Relaxed structures: P63/mmc Nb2AlC(0001) on 4H SiC(0001)A

4 cells of Nb2AlC(0001) on 4 of SiC(0001)A, with [1-210] along [11-20]; the film is strained by −0.7% and −0.7% in the plane and +0.7% along its normal. The learned potential PET-MAD placed the film on the substrate, for up to three pairs of terminations. DFT then relaxed up to 6 Å on each side of the interface, with the rest of the substrate held and the rest of the film rigid, and the same atoms of each slab alone.

The strained slab of P63/mmc Nb2AlC(0001) alone (8 Al, 8 C and 16 Nb atoms), relaxed in r2SCAN+rVV10:
32
Lattice="6.1479 0 0 -3.074 5.3243 0 0 0 25.6" pbc="T T F"
Nb 1.537 2.659 6.937
Nb 4.611 2.659 6.937
Nb 0 5.321 6.937
Nb 3.074 5.321 6.937
C 1.537 0.884 8.134
C 4.611 0.884 8.134
C 0 3.546 8.135
C 3.074 3.546 8.135
Nb 0.001 1.771 9.401
Nb 3.075 1.771 9.401
Nb -1.536 4.433 9.401
Nb 1.538 4.433 9.401
Al 1.534 2.66 11.658
Al 4.607 2.66 11.658
Al -0.004 5.323 11.658
Al 3.071 5.323 11.658
Nb -0.004 1.773 13.902
Nb 3.07 1.773 13.902
Nb -1.541 4.435 13.902
Nb 1.533 4.435 13.902
C 1.533 0.885 15.165
C 4.607 0.885 15.165
C -0.004 3.547 15.165
C 3.07 3.547 15.165
Nb 1.534 2.659 16.41
Nb 4.608 2.659 16.41
Nb -0.002 5.321 16.41
Nb 3.071 5.321 16.41
Al 0 1.775 18.639
Al 3.074 1.775 18.639
Al -1.537 4.437 18.639
Al 1.537 4.437 18.639

The interface (8 Al, 48 C, 16 Nb and 40 Si atoms), relaxed in r2SCAN+rVV10:
112
Lattice="6.1479 0 0 -3.074 5.3243 0 0 0 50.4" pbc="T T F"
C 1.532 0.915 6.527
C 0.015 3.538 6.538
C 3.045 3.537 6.533
Si 1.531 2.664 6.958
Si -1.545 2.845 7.033
Si -2.903 5.225 7.042
Si -0.171 5.233 7.035
C 3.09 0.01 8.943
C 6.129 0.01 8.944
C 4.609 2.639 8.943
C 1.536 2.662 8.949
Si 0.011 1.781 9.55
Si 1.536 4.423 9.55
Si 3.061 1.78 9.55
Si -1.537 4.435 9.552
C 0 1.775 11.446
C 3.074 1.775 11.446
C -1.537 4.437 11.446
C 1.537 4.437 11.446
Si 0 0 12.069
Si 3.074 0 12.069
Si -1.537 2.662 12.069
Si 1.537 2.662 12.069
C 0 0 13.955
C 3.074 0 13.955
C -1.537 2.662 13.955
C 1.537 2.662 13.955
Si 1.537 0.887 14.585
Si 4.611 0.887 14.585
Si 0 3.549 14.585
Si 3.074 3.549 14.585
C 1.537 0.887 16.477
C 4.611 0.887 16.477
C 0 3.549 16.477
C 3.074 3.549 16.477
Si 0 0 17.101
Si 3.074 0 17.101
Si -1.537 2.662 17.101
Si 1.537 2.662 17.101
C 0 0 18.986
C 3.074 0 18.986
C -1.537 2.662 18.986
C 1.537 2.662 18.986
Si 0 1.775 19.617
Si 3.074 1.775 19.617
Si -1.537 4.437 19.617
Si 1.537 4.437 19.617
C 0 1.775 21.509
C 3.074 1.775 21.509
C -1.537 4.437 21.509
C 1.537 4.437 21.509
Si 0 0 22.132
Si 3.074 0 22.132
Si -1.537 2.662 22.132
Si 1.537 2.662 22.132
C 0 0 24.017
C 3.074 0 24.017
C -1.537 2.662 24.017
C 1.537 2.662 24.017
Si 1.537 0.887 24.648
Si 4.611 0.887 24.648
Si 0 3.549 24.648
Si 3.074 3.549 24.648
C 3.073 3.55 26.51
C 1.543 0.884 26.558
C 4.605 0.885 26.558
C -0.001 3.556 26.558
Si 1.555 2.673 27.149
Si 3.074 5.304 27.149
Si 3.075 0 27.217
Si 4.592 2.673 27.15
C 1.559 2.675 29.021
C 4.586 2.677 29.022
C 3.074 5.299 29.021
C 3.075 0 29.179
Si -0.002 1.776 29.493
Si 3.072 1.806 29.78
Si -1.565 4.423 29.78
Si 1.566 4.42 29.775
C -0.006 1.779 31.247
Nb 3.07 0.003 32.3
Nb 6.143 0.003 32.324
Nb -1.537 2.663 32.339
Nb 1.533 2.666 32.324
C 1.543 0.884 33.565
C 4.603 0.889 33.569
C -0.005 3.557 33.569
C 3.071 3.552 33.608
Nb 0.003 1.774 34.81
Nb 3.073 1.768 34.815
Nb -1.531 4.443 34.815
Nb 1.527 4.443 34.812
Al 3.069 0.003 37.071
Al 6.143 0.003 37.071
Al 1.532 2.666 37.071
Al 4.606 2.666 37.071
Nb -0.005 1.778 39.315
Nb 3.069 1.778 39.315
Nb -1.542 4.441 39.315
Nb 1.532 4.441 39.315
C 1.532 0.89 40.578
C 4.606 0.89 40.578
C -0.005 3.552 40.578
C 3.069 3.552 40.578
Nb 3.07 0.002 41.823
Nb 6.144 0.002 41.823
Nb 1.533 2.664 41.823
Nb 4.607 2.664 41.823
Al -0.001 1.78 44.052
Al 3.073 1.78 44.052
Al -1.538 4.442 44.052
Al 1.536 4.442 44.052

The interface (8 Al, 48 C, 16 Nb and 40 Si atoms), relaxed in r2SCAN+rVV10:
112
Lattice="6.1479 0 0 -3.074 5.3243 0 0 0 50.4" pbc="T T F"
C 0.018 0.01 6.52
C 3.049 0.013 6.526
C 1.536 2.64 6.529
Si 4.608 0.702 7.03
Si 1.532 0.888 6.957
Si 0.149 3.639 7.027
Si 2.921 3.638 7.026
C 1.536 0.887 8.944
C 4.61 0.903 8.939
C -0.016 3.542 8.938
C 3.088 3.54 8.938
Si 0.014 0.008 9.523
Si 3.058 0.009 9.524
Si 1.536 2.645 9.523
Si 4.611 2.661 9.532
C 0 0 11.423
C 3.074 0 11.423
C -1.537 2.662 11.423
C 1.537 2.662 11.423
Si 0 1.775 12.053
Si 3.074 1.775 12.053
Si -1.537 4.437 12.053
Si 1.537 4.437 12.053
C 0 1.775 13.945
C 3.074 1.775 13.945
C -1.537 4.437 13.945
C 1.537 4.437 13.945
Si 0 0 14.568
Si 3.074 0 14.568
Si -1.537 2.662 14.568
Si 1.537 2.662 14.568
C 0 0 16.454
C 3.074 0 16.454
C -1.537 2.662 16.454
C 1.537 2.662 16.454
Si 1.537 0.887 17.085
Si 4.611 0.887 17.085
Si 0 3.549 17.085
Si 3.074 3.549 17.085
C 1.537 0.887 18.977
C 4.611 0.887 18.977
C 0 3.549 18.977
C 3.074 3.549 18.977
Si 0 0 19.6
Si 3.074 0 19.6
Si -1.537 2.662 19.6
Si 1.537 2.662 19.6
C 0 0 21.485
C 3.074 0 21.485
C -1.537 2.662 21.485
C 1.537 2.662 21.485
Si 0 1.775 22.116
Si 3.074 1.775 22.116
Si -1.537 4.437 22.116
Si 1.537 4.437 22.116
C 0 1.775 24.008
C 3.074 1.775 24.008
C -1.537 4.437 24.008
C 1.537 4.437 24.008
Si 0 0 24.631
Si 3.074 0 24.631
Si -1.537 2.662 24.631
Si 1.537 2.662 24.631
C 3.082 0.006 26.519
C 6.139 0.005 26.519
C 1.536 2.662 26.529
C 4.61 2.652 26.519
Si 1.537 0.869 27.134
Si -0.018 3.56 27.134
Si 3.09 3.559 27.134
Si 4.611 0.887 27.189
C 1.537 0.863 29.012
C -0.025 3.564 29.012
C 3.095 3.562 29.012
C 4.611 0.887 29.158
Si 1.534 2.664 29.478
Si -1.539 2.692 29.768
Si -3.047 5.309 29.763
Si -0.027 5.311 29.768
C 1.53 2.666 31.233
Nb 1.532 0.894 32.314
Nb 4.603 0.892 32.298
Nb 0.001 3.549 32.328
Nb 3.066 3.552 32.314
C -0.009 1.778 33.559
C 3.077 1.774 33.558
C -1.541 4.44 33.596
C 1.53 4.444 33.559
Nb 3.078 0.007 34.806
Nb 6.137 0.007 34.802
Nb 1.538 2.662 34.801
Nb 4.608 2.656 34.806
Al 1.531 0.892 37.062
Al 4.605 0.892 37.062
Al -0.006 3.554 37.062
Al 3.068 3.554 37.062
Nb 3.067 0.004 39.306
Nb 6.141 0.004 39.306
Nb 1.53 2.666 39.306
Nb 4.604 2.666 39.306
C -0.007 1.778 40.568
C 3.067 1.778 40.568
C -1.544 4.44 40.568
C 1.53 4.44 40.568
Nb 1.532 0.89 41.814
Nb 4.606 0.89 41.814
Nb -0.005 3.552 41.814
Nb 3.069 3.552 41.814
Al -0.003 0.006 44.043
Al 3.071 0.006 44.043
Al -1.54 2.668 44.043
Al 1.534 2.668 44.043
